Relaxed structures: CuAu(101) on WO3(001) (monoclinic tungsten trioxide structure)

The metal film is strained to fit the substrate, and the learned potential PET-MAD placed it. DFT then relaxed the substrate's upper half and the film's two nearest planes, with the rest of the film rigid.

The strained film alone (32 Au and 32 Cu atoms), relaxed in r2SCAN+rVV10:
64
Lattice="7.2767 7.4324 0 -7.2767 7.4324 0 0 0 35.3828" pbc="T T F"
Au 0.574 1.333 23.197
Au -0.219 4.152 23.23
Au 4.232 5.037 23.201
Au -5.79 5.989 23.203
Au -1.238 6.91 23.201
Au 3.427 7.86 23.225
Au -2.153 9.703 23.204
Au 2.425 10.618 23.2
Cu -2.202 2.405 23.276
Cu 2.351 3.193 23.267
Cu -3.172 5.126 23.292
Cu 1.434 6.126 23.274
Cu 5.999 6.904 23.265
Cu -4.07 7.895 23.285
Cu 0.472 8.837 23.293
Cu -0.438 11.622 23.294
Cu 0.601 2.871 25.375
Au -2.092 3.901 25.407
Au 2.366 4.784 25.374
Cu -0.266 5.749 25.356
Cu 4.238 6.588 25.372
Au -3.039 6.665 25.402
Cu -5.755 7.562 25.362
Au 1.551 7.617 25.405
Cu -1.199 8.498 25.359
Au 6.015 8.491 25.381
Au -3.946 9.441 25.422
Cu 3.383 9.455 25.358
Au 0.609 10.379 25.401
Cu -2.112 11.274 25.365
Cu 2.441 12.21 25.356
Au -0.306 13.155 25.422
Au 1.45 1.652 27.539
Cu -1.279 2.581 27.539
Cu 3.269 3.51 27.539
Au 0.54 4.439 27.539
Cu -2.189 5.368 27.539
Au 5.088 5.368 27.539
Au -4.917 6.297 27.539
Cu 2.359 6.297 27.539
Au -0.369 7.226 27.539
Cu 6.907 7.226 27.539
Cu -3.098 8.155 27.539
Au 4.179 8.155 27.539
Cu 1.45 9.084 27.539
Au -1.279 10.013 27.539
Au 3.269 10.943 27.539
Cu 0.54 11.871 27.539
Au -0.34 1.286 29.755
Cu 1.48 3.145 29.755
Au -1.249 4.074 29.755
Cu -3.978 5.003 29.755
Au 3.299 5.003 29.755
Cu 0.57 5.932 29.755
Au -2.159 6.861 29.755
Cu 5.118 6.861 29.755
Cu -4.888 7.79 29.755
Au 2.389 7.79 29.755
Cu -0.34 8.719 29.755
Au -3.068 9.648 29.755
Cu 4.208 9.648 29.755
Au 1.48 10.577 29.755
Cu -1.249 11.506 29.755
Au 0.57 13.364 29.755

The substrate's slab alone (96 O and 32 W atoms), relaxed in r2SCAN+rVV10:
128
Lattice="7.2767 7.4324 0 -7.2767 7.4324 0 0 0 35.3828" pbc="T T F"
O 2.495 3.862 5.516
O -1.732 7.724 5.5
O 5.544 7.724 5.5
O 2.495 11.294 5.516
O 0.349 3.53 7.195
W 2.249 3.606 7.164
O -6.833 7.631 7.166
W -1.467 7.596 7.158
O 0.443 7.631 7.166
W 5.81 7.596 7.158
O 0.349 10.962 7.195
W 2.249 11.039 7.164
O -1.263 5.604 7.262
O -4.841 9.203 7.266
O 2.436 9.203 7.266
O -1.263 13.036 7.262
O -1.581 1.956 7.661
O -5.284 5.554 7.687
O 1.993 5.554 7.687
O -3.275 7.247 7.718
O 4.001 7.247 7.718
O -1.582 9.389 7.661
O -3.218 3.915 7.767
O -3.219 11.347 7.767
W -1.361 3.893 7.898
W -5.13 7.356 7.901
W 2.147 7.356 7.901
W -1.361 11.325 7.898
O 1.942 3.378 9.484
O -1.122 7.292 9.467
O 6.154 7.292 9.467
O 1.942 10.81 9.484
O -1.061 4.09 9.584
O -5.382 7.621 9.588
O 1.895 7.621 9.588
O -1.061 11.522 9.584
O -1.064 1.935 11.239
O -3.168 3.466 11.165
W 2.243 3.537 11.184
O -4.784 5.518 11.187
O 2.492 5.518 11.187
W -1.348 7.587 11.164
W 5.929 7.587 11.164
O -3.206 7.716 11.188
O 4.07 7.716 11.188
O -1.064 9.367 11.239
O -3.168 10.898 11.165
W 2.243 10.969 11.184
O -1.672 5.664 11.728
W -4.99 7.246 11.736
W 2.287 7.247 11.736
O -5.231 9.245 11.741
O 2.046 9.245 11.741
O -1.672 13.096 11.728
W -1.389 3.876 11.767
O 0.48 4.001 11.773
O -6.862 7.172 11.783
O 0.415 7.172 11.783
W -1.389 11.308 11.767
O 0.48 11.433 11.773
O -1.644 3.509 13.427
O -4.668 7.055 13.41
O 2.609 7.055 13.41
O -1.644 10.941 13.427
O 2.61 3.924 13.506
O -1.642 7.81 13.523
O 5.634 7.81 13.523
O 2.61 11.356 13.506
O 0.488 3.432 15.16
W 2.36 3.556 15.167
O -1.079 5.62 15.189
W -1.319 7.62 15.197
W 5.958 7.62 15.197
O -6.724 7.692 15.15
O 0.552 7.692 15.15
O -4.637 9.2 15.204
O 2.639 9.2 15.204
O 0.488 10.864 15.16
W 2.36 10.988 15.167
O -1.079 13.052 15.189
O -1.524 1.914 15.747
W -1.272 3.897 15.747
O -5.244 5.497 15.695
O 2.032 5.497 15.695
O -3.103 7.148 15.744
O 4.174 7.148 15.744
O -1.524 9.347 15.747
W -1.272 11.329 15.747
O -3.14 3.966 15.768
W -4.961 7.276 15.769
W 2.316 7.276 15.769
O -3.14 11.398 15.768
O 2.029 3.342 17.349
O -0.926 7.241 17.345
O 6.35 7.241 17.345
O 2.029 10.774 17.349
O -0.972 4.06 17.448
O -0.972 11.492 17.448
O -5.185 7.573 17.466
O 2.091 7.573 17.466
W 2.331 3.537 19.035
W -1.175 7.514 19.031
W 6.101 7.514 19.031
W 2.331 10.969 19.035
O -1.021 1.882 19.237
O -3.087 3.521 19.162
O -3.031 7.621 19.218
O 4.246 7.621 19.218
O -1.021 9.314 19.237
O -3.087 10.953 19.162
O -4.724 5.477 19.276
O 2.552 5.477 19.276
O 0.621 3.906 19.738
O -1.466 5.665 19.672
O -5.043 9.262 19.67
O 2.234 9.262 19.67
O 0.621 11.338 19.738
O -1.466 13.097 19.672
W -1.279 3.833 19.767
O -6.749 7.236 19.767
O 0.527 7.236 19.767
W -4.838 7.266 19.776
W 2.439 7.266 19.776
W -1.279 11.265 19.767
O -1.527 3.564 21.413
O -4.573 7.142 21.435
O 2.704 7.142 21.435
O -1.527 10.996 21.413

The strained film alone (32 Au and 32 Cu atoms), relaxed in r2SCAN+rVV10:
64
Lattice="7.2767 7.4324 0 -7.2767 7.4324 0 0 0 35.3828" pbc="T T F"
Au 1.494 1.603 23.654
Cu -1.353 2.604 23.716
Cu 3.194 3.534 23.716
Au 0.584 4.391 23.654
Au 5.132 5.32 23.654
Cu -2.263 5.392 23.716
Au -4.873 6.249 23.654
Cu 2.285 6.321 23.716
Au -0.325 7.178 23.654
Cu 6.833 7.25 23.716
Au 4.223 8.107 23.654
Cu -3.173 8.179 23.716
Cu 1.375 9.108 23.716
Au -1.235 9.965 23.654
Au 3.313 10.894 23.654
Cu 0.466 11.895 23.716
Au -0.347 1.357 25.84
Cu 1.495 3.184 25.81
Au -1.256 4.144 25.84
Cu -3.963 5.042 25.81
Au 3.292 5.073 25.84
Cu 0.585 5.971 25.81
Au -2.166 6.932 25.84
Cu 5.133 6.9 25.81
Cu -4.872 7.829 25.81
Au 2.382 7.861 25.84
Cu -0.324 8.758 25.81
Au -3.076 9.719 25.84
Cu 4.224 9.687 25.81
Au 1.472 10.648 25.84
Cu -1.234 11.545 25.81
Au 0.563 13.435 25.84
Cu -0.427 2.845 27.981
Au -3.156 3.774 27.981
Au 1.392 4.703 27.981
Cu -1.337 5.632 27.981
Au -4.065 6.561 27.981
Cu 3.211 6.561 27.981
Cu -6.794 7.49 27.981
Au 0.483 7.49 27.981
Cu -2.246 8.419 27.981
Au 5.031 8.419 27.981
Au -4.975 9.348 27.981
Cu 2.302 9.348 27.981
Au -0.427 10.277 27.981
Cu -3.156 11.206 27.981
Cu 1.392 12.135 27.981
Au -1.337 13.064 27.981
Au 0.512 1.55 30.197
Cu -2.216 2.479 30.197
Cu 2.332 3.408 30.197
Au -0.397 4.337 30.197
Cu -3.126 5.267 30.197
Au 4.151 5.266 30.197
Au -5.855 6.196 30.197
Cu 1.422 6.196 30.197
Au -1.307 7.125 30.197
Cu 5.97 7.125 30.197
Cu -4.036 8.054 30.197
Au 3.241 8.054 30.197
Cu 0.512 8.983 30.197
Au -2.216 9.912 30.197
Au 2.332 10.841 30.197
Cu -0.397 11.77 30.197
